Relaxed point defects in SmRh2B2C (I4/mmm)

Each is one defect in a periodic cell, named by the atoms that it adds and removes. Nearby atoms may have rearranged, and its site needn't be the most stable one. Unless it was free, the lattice is the bulk crystal's, which may come from another functional.

One interstitial H atom (B4C2HRh4Sm2), relaxed in r2SCAN with the lattice free:
13
Lattice="3.8091 3.8091 0 -1.9031 1.9031 -5.2322 -7.6177 7.6177 -10.4605" pbc="T T T"
B -5.743 9.545 -11.964
Sm -3.833 11.444 -10.585
Sm -3.834 7.637 -10.483
C -1.935 9.546 -10.42
B -1.939 9.55 -8.925
Rh -3.828 5.733 -7.863
Rh -1.931 7.63 -7.863
B -0.004 7.615 -6.665
C -0.023 3.825 -5.23
B -0.022 3.824 -3.736
H 1.792 5.819 -2.988
Rh -0.023 1.925 -2.618
Rh 1.877 3.825 -2.618
